Relaxed surfaces of KN5W2Ta2 (P-6m2)

Miller indices refer to the conventional cell with roughly a = 3.0 Å, c = 15.2 Å. A slab's termination, or an adsorbate's site, needn't be the most stable one. Unless it was free, the lattice is the bulk crystal's, which may come from another functional.

A (0001) slab (2 K, 10 N, 4 Ta and 4 W atoms), relaxed in r2SCAN:
20
Lattice="2.9264 0 0 0 5.0687 0 0 0 30.6999" pbc="T T F"
K 0 5.056 7.937
N 0 1.693 9.857
N 1.463 4.224 9.854
W 1.463 0.852 11.04
W 0 3.374 11.03
N 0 1.692 12.472
N 1.463 4.224 12.468
Ta 1.463 0.846 13.904
Ta 0 3.381 13.901
N 1.463 4.225 15.349
N 0 1.691 15.351
Ta 1.463 0.847 16.799
Ta 0 3.38 16.796
N 0 1.69 18.232
N 1.463 4.226 18.228
W 1.463 0.84 19.67
W 0 3.387 19.66
N 0 1.689 20.846
N 1.463 4.227 20.843
K 1.463 2.522 22.763

A (21-33) slab (11 K, 55 N, 22 Ta and 22 W atoms), relaxed in r2SCAN with the first 46 atoms held:
110
Lattice="7.7426 0 0 0.553 15.4102 0 0 0 27.1151" pbc="T T F"
N 6.083 1.252 11.544
N 1.106 6.842 11.63
Ta 2.765 5.36 11.674
N 3.871 12.431 11.716
W 5.53 11.194 11.806
K 2.212 14.517 11.787
N 6.083 3.826 12.033
W 7.743 2.371 12.082
Ta 2.765 8.204 12.214
N 1.106 9.679 12.169
N 3.318 1.074 12.485
Ta 7.743 5.181 12.615
N 6.083 6.663 12.571
W 2.765 11.015 12.747
N 1.106 12.252 12.657
K 7.19 14.338 12.728
W 4.977 2.192 13.023
N 3.318 3.647 12.974
N 6.083 9.501 13.11
Ta 7.743 8.026 13.155
N 0.553 0.895 13.427
N 3.318 6.484 13.512
Ta 4.977 5.003 13.556
N 6.083 12.074 13.598
W 7.743 10.836 13.688
K 4.424 14.16 13.669
N 0.553 3.468 13.915
W 2.212 2.013 13.964
Ta 4.977 7.847 14.096
N 3.318 9.322 14.051
N 5.53 0.717 14.368
Ta 2.212 4.824 14.497
N 0.553 6.306 14.454
N 3.318 11.895 14.539
W 4.977 10.658 14.63
K 1.659 13.981 14.61
W 7.19 1.835 14.905
N 5.53 3.29 14.856
Ta 2.212 7.668 15.037
N 0.553 9.143 14.992
N 2.765 0.538 15.309
Ta 7.19 4.646 15.438
N 5.53 6.127 15.395
N 0.553 11.716 15.481
W 2.212 10.479 15.571
K 6.637 13.803 15.552
K 3.705 15.144 7.202
N 1.635 1.991 7.781
W 2.973 3 8.403
N 1.706 4.58 8.515
N 6.645 1.829 8.81
K 0.643 14.839 8.839
Ta 3.166 5.917 8.924
N 1.757 7.387 8.998
N 2.902 13.206 8.963
W 0.412 2.854 9.296
N 3.941 1.725 9.483
N 6.708 4.355 9.452
Ta 3.156 8.862 9.492
N 1.66 10.24 9.546
Ta 0.51 5.749 9.797
N 6.703 7.17 9.904
W 3.026 11.759 9.969
W 5.574 2.708 10.219
N 3.878 4.22 10.198
Ta 0.499 8.572 10.302
K 5.056 14.64 10.274
N 6.676 9.936 10.481
N 1.108 1.476 10.591
Ta 5.566 5.554 10.697
N 3.896 7.052 10.66
N 6.751 12.522 10.767
W 0.455 11.354 10.958
W 2.774 2.559 11.164
N 1.11 4.018 11.156
Ta 5.572 8.381 11.254
N 3.897 9.815 11.303
W 4.442 1.7 15.813
N 2.779 3.146 15.771
N 5.534 8.949 15.892
Ta 7.199 7.464 15.951
Ta 4.43 4.446 16.44
N 2.772 5.931 16.366
W 7.169 10.271 16.448
N 5.533 11.497 16.42
W 1.54 1.461 16.61
N 7.768 2.989 16.633
N 2.808 8.732 16.83
Ta 4.447 7.273 16.953
N 0.222 0.243 17.225
Ta 1.63 4.216 17.303
N 7.775 5.737 17.256
W 4.415 10.089 17.426
N 2.722 11.265 17.438
N 5.082 2.73 17.523
K 4.075 13.583 17.508
N 7.758 8.574 17.72
W 6.286 1.001 17.839
Ta 1.63 7.143 17.851
Ta 6.597 3.978 18.108
N 5.186 5.562 18.11
W 1.562 9.893 18.321
K 0.549 13.112 18.358
Ta 6.603 6.927 18.645
N 5.174 8.401 18.601
N 6.089 15.12 18.758
W 6.595 9.924 19.1
N 5.237 11.111 19.128
N 0.556 10.545 19.778
K 5.63 13.275 20.722

A (10-10) slab (10 K, 50 N, 20 Ta and 20 W atoms), relaxed in r2SCAN with the first 40 atoms held:
100
Lattice="5.8529 0 0 0 15.1399 0 0 0 28.2318" pbc="T T F"
W 1.463 3.262 12.004
W 4.39 3.262 12.004
Ta 1.463 6.122 12.004
Ta 4.39 6.122 12.004
Ta 1.463 9.017 12.004
Ta 4.39 9.017 12.004
W 1.463 11.878 12.004
W 4.39 11.878 12.004
K 0 0 12.849
K 2.926 0 12.849
N 1.463 2.063 13.694
N 4.39 2.063 13.694
N 1.463 4.682 13.694
N 4.39 4.682 13.694
N 1.463 7.57 13.694
N 4.39 7.57 13.694
N 1.463 10.458 13.694
N 4.39 10.458 13.694
N 1.463 13.077 13.694
N 4.39 13.077 13.694
W 0 3.262 14.538
W 2.926 3.262 14.538
Ta 0 6.122 14.538
Ta 2.926 6.122 14.538
Ta 0 9.017 14.538
Ta 2.926 9.017 14.538
W 0 11.878 14.538
W 2.926 11.878 14.538
K 1.463 0 15.383
K 4.39 0 15.383
N 0 2.063 16.228
N 2.926 2.063 16.228
N 0 4.682 16.228
N 2.926 4.682 16.228
N 0 7.57 16.228
N 2.926 7.57 16.228
N 0 10.458 16.228
N 2.926 10.458 16.228
N 0 13.077 16.228
N 2.926 13.077 16.228
K 5.851 0 7.099
N 1.455 2.2 8.616
N 4.398 2.2 8.616
N 1.455 12.94 8.616
N 4.398 12.94 8.616
N 1.464 4.744 8.822
N 4.388 4.744 8.822
N 1.463 7.57 8.814
N 4.39 7.57 8.814
N 1.464 10.396 8.822
N 4.388 10.396 8.822
W 0.001 3.223 9.403
W 2.928 3.22 9.393
Ta 0 6.137 9.425
Ta 2.926 6.136 9.427
Ta 0 9.003 9.425
Ta 2.926 9.004 9.427
W 0.001 11.917 9.403
W 2.928 11.92 9.393
K 1.486 0 10.021
K 4.366 0 10.021
N 0 2.093 11.11
N 2.927 2.097 11.103
N 0 13.047 11.11
N 2.927 13.043 11.103
N 0 4.681 11.2
N 2.927 4.682 11.2
N 0 7.57 11.174
N 2.926 7.57 11.175
N 0 10.459 11.2
N 2.927 10.458 11.2
W 1.463 3.257 17.051
W 4.39 3.254 17.057
Ta 1.463 6.133 17.07
Ta 4.39 6.132 17.072
Ta 1.463 9.007 17.07
Ta 4.39 9.008 17.072
W 1.463 11.883 17.051
W 4.39 11.886 17.057
K 0.016 0 18.201
K 2.91 0 18.201
N 1.463 4.725 18.699
N 4.39 4.717 18.704
N 1.463 7.57 18.729
N 4.39 7.57 18.732
N 1.463 10.415 18.699
N 4.39 10.423 18.704
N 1.463 2.173 18.85
N 1.463 12.967 18.85
N 4.389 2.153 18.872
N 4.389 12.987 18.872
W 0.004 3.387 19.511
W 2.922 3.387 19.511
W 0.004 11.753 19.511
W 2.922 11.753 19.511
Ta 0.001 6.142 19.61
Ta 2.925 6.142 19.61
Ta 0.001 8.998 19.61
Ta 2.925 8.998 19.61
K 4.392 0 21.486

A (10-11) slab (5 K, 25 N, 10 Ta and 10 W atoms), relaxed in r2SCAN with the first 18 atoms held:
50
Lattice="2.9264 0 0 1.4632 15.3506 0 0 0 28.0121" pbc="T T F"
Ta 1.463 5.341 11.783
N 2.926 12.34 12.098
Ta 1.463 8.196 12.261
W 1.463 11.018 12.733
N 1.463 1.058 12.779
N 1.463 3.641 13.212
N 1.463 6.49 13.688
W 2.926 2.101 13.81
K 2.926 14.095 14.105
N 1.463 9.338 14.165
Ta 2.926 4.923 14.283
N 1.463 11.921 14.598
Ta 2.926 7.778 14.761
W 2.926 10.6 15.233
N 2.926 0.64 15.279
N 2.926 3.223 15.711
N 2.926 6.071 16.188
W 1.463 1.683 16.31
N 1.463 2.058 7.83
N 1.463 4.539 8.42
K 2.926 14.799 8.367
W 2.926 2.912 8.735
N 1.463 7.328 8.882
Ta 2.926 5.803 9.241
N 1.463 10.138 9.378
N 1.463 12.708 9.583
Ta 2.926 8.638 9.725
N 2.926 1.535 10.217
W 2.926 11.513 10.201
N 2.926 4.058 10.757
N 2.926 6.913 11.204
W 1.463 2.531 11.32
K 1.463 14.572 11.433
N 2.926 9.756 11.706
N 2.926 8.92 16.657
Ta 1.463 4.51 16.782
K 1.463 13.664 16.753
N 2.926 11.485 17.151
Ta 1.463 7.345 17.251
W 1.463 10.184 17.73
N 1.463 0.29 17.891
N 1.463 2.844 18.17
N 1.463 5.651 18.653
W 2.926 1.393 18.756
N 1.463 8.455 19.087
Ta 2.926 4.101 19.288
N 1.463 10.956 19.724
Ta 2.926 6.907 19.76
K 2.926 13.119 19.8
W 2.926 9.619 20.104

A (10-10) slab (5 K, 25 N, 10 Ta and 10 W atoms), relaxed in r2SCAN with the first 15 atoms held:
50
Lattice="2.9264 0 0 0 15.1399 0 0 0 27.387" pbc="T T F"
W 1.463 3.262 12.004
Ta 1.463 6.122 12.004
Ta 1.463 9.017 12.004
W 1.463 11.878 12.004
K 0 0 12.849
N 1.463 2.063 13.694
N 1.463 4.682 13.694
N 1.463 7.57 13.694
N 1.463 10.458 13.694
N 1.463 13.077 13.694
W 0 3.262 14.538
Ta 0 6.122 14.538
Ta 0 9.017 14.538
W 0 11.878 14.538
K 1.463 0 15.383
K 0 0 7.374
N 1.463 2.101 8.608
N 1.463 13.039 8.608
N 1.463 4.701 8.827
N 1.463 7.57 8.81
N 1.463 10.439 8.827
W 0 3.202 9.404
Ta 0 6.125 9.426
Ta 0 9.015 9.426
W 0 11.938 9.404
K 1.463 0 10.223
N 0 2.092 11.121
N 0 13.048 11.121
N 0 4.684 11.195
N 0 7.57 11.171
N 0 10.456 11.195
N 0 4.683 16.213
N 0 7.57 16.219
N 0 10.457 16.213
N 0 2.074 16.276
N 0 13.066 16.276
W 1.463 3.263 17.06
Ta 1.463 6.138 17.057
Ta 1.463 9.002 17.057
W 1.463 11.876 17.06
K 0 0 18.47
N 1.463 4.751 18.684
N 1.463 7.57 18.719
N 1.463 10.389 18.684
N 1.463 2.205 18.903
N 1.463 12.935 18.903
W 0 3.425 19.493
W 0 11.714 19.493
Ta 0 6.152 19.599
Ta 0 8.988 19.599

A (10-13) slab (5 K, 25 N, 10 Ta and 10 W atoms), relaxed in r2SCAN with the first 20 atoms held:
50
Lattice="2.9264 0 0 1.4632 16.9418 0 0 0 26.2305" pbc="T T F"
N 2.926 2.667 11.22
W 1.463 1.019 11.338
N 1.463 8.967 11.548
Ta 2.926 7.3 11.656
N 2.926 16.131 12.31
N 2.926 5.248 12.516
Ta 1.463 3.576 12.622
N 1.463 11.307 12.723
W 2.926 9.857 12.94
K 2.926 13.53 12.894
N 1.463 1.53 13.485
W 1.463 16.823 13.603
N 2.926 7.829 13.812
Ta 1.463 6.163 13.921
N 1.463 14.994 14.574
N 1.463 4.111 14.781
Ta 2.926 2.438 14.886
N 2.926 10.17 14.988
W 1.463 8.719 15.205
K 1.463 12.392 15.159
K 2.926 15.969 7.75
N 1.463 1.561 7.876
N 1.463 13.249 8.024
Ta 1.463 5.85 8.168
N 2.926 7.425 8.187
W 2.926 12.13 8.548
W 2.926 2.141 8.986
N 1.463 3.931 9.02
Ta 1.463 8.447 9.311
N 2.926 10.125 9.332
N 2.926 0.365 9.978
N 1.463 6.401 10.275
Ta 2.926 4.72 10.381
N 2.926 12.454 10.473
K 1.463 14.777 10.496
W 1.463 10.946 10.712
N 2.926 0.42 15.736
W 2.926 15.726 15.838
N 1.463 6.678 16.029
Ta 2.926 4.99 16.151
N 2.926 2.985 17.041
N 2.926 13.9 16.994
Ta 1.463 1.331 17.2
W 2.926 7.49 17.366
N 1.463 8.894 17.356
K 2.926 10.986 17.881
N 2.926 16.269 17.899
W 1.463 14.834 18.045
N 2.926 5.517 18.225
Ta 1.463 4.026 18.358

A (20-21) slab (9 K, 45 N, 18 Ta and 18 W atoms), relaxed in r2SCAN with the first 37 atoms held:
90
Lattice="2.9264 0 0 1.4632 30.3857 0 0 0 27.3226" pbc="T T F"
Ta 1.463 5.749 11.486
N 2.926 16.861 11.568
Ta 1.463 8.634 11.727
N 2.926 19.471 11.787
K 1.463 29.963 11.817
W 1.463 11.485 11.966
N 2.926 22.349 12.028
N 2.926 25.227 12.269
W 1.463 17.985 12.51
N 2.926 27.837 12.487
Ta 1.463 20.836 12.749
N 1.463 1.562 12.831
N 1.463 4.172 13.05
Ta 1.463 23.721 12.99
K 2.926 14.664 13.08
W 1.463 26.572 13.229
N 1.463 7.05 13.29
N 1.463 9.928 13.531
N 1.463 12.538 13.75
W 2.926 2.686 13.773
Ta 2.926 5.537 14.012
N 1.463 16.649 14.094
Ta 2.926 8.422 14.253
N 1.463 19.26 14.312
K 2.926 29.752 14.343
W 2.926 11.273 14.492
N 1.463 22.138 14.553
N 1.463 25.016 14.794
W 2.926 17.774 15.036
N 1.463 27.626 15.012
Ta 2.926 20.625 15.274
N 2.926 1.351 15.357
Ta 2.926 23.51 15.516
N 2.926 3.961 15.575
K 1.463 14.453 15.605
N 2.926 6.839 15.816
W 2.926 26.36 15.754
K 2.926 15.142 7.62
N 1.463 2.154 7.829
N 1.463 4.675 8.206
N 1.463 7.494 8.431
W 2.926 3.075 8.662
N 1.463 10.34 8.684
N 1.463 12.941 8.682
K 2.926 30.019 8.688
Ta 2.926 6.001 8.915
N 1.463 17.099 9.053
Ta 2.926 8.872 9.161
W 2.926 11.779 9.38
N 1.463 19.673 9.461
N 1.463 22.539 9.68
W 2.926 18.136 9.933
N 1.463 25.397 9.94
N 1.463 27.99 9.982
Ta 2.926 21.048 10.172
N 2.926 1.811 10.254
Ta 2.926 23.927 10.413
K 1.463 14.881 10.472
N 2.926 4.38 10.571
W 2.926 26.84 10.668
N 2.926 7.269 10.78
N 2.926 10.139 11.046
N 2.926 12.726 11.188
W 1.463 2.903 11.261
N 2.926 9.724 16.047
W 1.463 2.472 16.273
N 2.926 12.328 16.323
Ta 1.463 5.342 16.53
N 2.926 16.503 16.729
Ta 1.463 8.202 16.767
N 2.926 19.08 16.797
W 1.463 11.074 17.01
N 2.926 21.918 17.053
N 2.926 24.739 17.262
K 1.463 29.49 17.394
W 1.463 17.675 17.491
N 2.926 27.26 17.672
Ta 1.463 20.42 17.808
N 1.463 1.262 18.01
N 1.463 3.817 18.031
Ta 1.463 23.257 18.051
W 1.463 25.998 18.168
N 1.463 6.634 18.304
N 1.463 9.461 18.505
W 2.926 2.427 18.713
K 2.926 14.154 18.715
N 1.463 12.002 18.927
Ta 2.926 5.142 19.06
Ta 2.926 7.977 19.3
W 2.926 10.706 19.421

A (21-30) slab (11 K, 55 N, 22 Ta and 22 W atoms), relaxed in r2SCAN with the first 45 atoms held:
110
Lattice="7.7426 0 0 0 15.1399 0 0 0 25.7776" pbc="T T F"
N 1.106 2.063 10.973
N 1.106 4.682 10.973
N 1.106 7.57 10.973
N 1.106 10.458 10.973
N 1.106 13.077 10.973
W 2.765 3.262 11.292
Ta 2.765 6.122 11.292
Ta 2.765 9.017 11.292
W 2.765 11.878 11.292
K 4.424 0 11.612
N 6.083 2.063 11.931
N 6.083 4.682 11.931
N 6.083 7.57 11.931
N 6.083 10.458 11.931
N 6.083 13.077 11.931
W 0 3.262 12.25
Ta 0 6.122 12.25
Ta 0 9.017 12.25
W 0 11.878 12.25
K 1.659 0 12.569
N 3.318 2.063 12.889
N 3.318 4.682 12.889
N 3.318 7.57 12.889
N 3.318 10.458 12.889
N 3.318 13.077 12.889
W 4.977 3.262 13.208
Ta 4.977 6.122 13.208
Ta 4.977 9.017 13.208
W 4.977 11.878 13.208
K 6.637 0 13.527
N 0.553 2.063 13.847
N 0.553 4.682 13.847
N 0.553 7.57 13.847
N 0.553 10.458 13.847
N 0.553 13.077 13.847
W 2.212 3.262 14.166
Ta 2.212 6.122 14.166
Ta 2.212 9.017 14.166
W 2.212 11.878 14.166
K 3.871 0 14.485
N 5.53 2.063 14.805
N 5.53 4.682 14.805
N 5.53 7.57 14.805
N 5.53 10.458 14.805
N 5.53 13.077 14.805
K 0.604 0 6.636
N 1.666 2.097 7.97
N 1.666 13.043 7.97
K 5.058 0 8.052
N 1.691 4.745 8.325
N 1.746 7.57 8.288
N 1.691 10.395 8.325
W 2.983 3.2 8.5
Ta 3.184 6.11 8.483
Ta 3.184 9.03 8.483
W 2.983 11.94 8.5
N 6.649 2.124 9.062
N 6.649 13.016 9.062
N 6.699 7.57 9.216
N 6.708 4.711 9.275
N 6.708 10.429 9.275
W 0.421 3.225 9.41
Ta 0.507 6.14 9.371
Ta 0.507 9 9.371
W 0.421 11.915 9.41
K 2.211 0 9.503
N 3.932 2.1 9.829
N 3.932 13.04 9.829
N 3.893 7.57 9.995
N 3.876 4.699 10.062
N 3.876 10.441 10.062
W 5.564 3.249 10.337
Ta 5.565 6.125 10.296
Ta 5.565 9.015 10.296
W 5.564 11.891 10.337
K 7.16 0 10.475
W 7.167 3.273 15.069
Ta 7.198 6.134 15.103
Ta 7.198 9.006 15.103
W 7.167 11.867 15.069
N 2.809 4.726 15.717
N 2.809 10.414 15.717
N 2.749 2.114 15.825
N 2.769 7.57 15.799
N 2.749 13.026 15.825
K 1.154 0 15.984
W 4.41 3.293 16.092
Ta 4.448 6.14 16.118
Ta 4.448 9 16.118
W 4.41 11.847 16.092
N 0.011 4.693 16.619
N 0.011 10.447 16.619
N 0.037 7.57 16.702
K 6.156 0 16.844
W 1.567 3.29 16.958
Ta 1.637 6.085 17.021
Ta 1.637 9.055 17.021
W 1.567 11.85 16.958
N 5.144 4.769 17.511
N 5.144 10.371 17.511
N 5.203 7.57 17.562
N 5.099 2.152 17.689
N 5.099 12.988 17.689
W 6.603 3.193 17.787
W 6.603 11.947 17.787
Ta 6.62 6.102 17.865
Ta 6.62 9.038 17.865
N 0.553 2.327 18.223
N 0.553 12.813 18.223
K 3.268 0 18.777
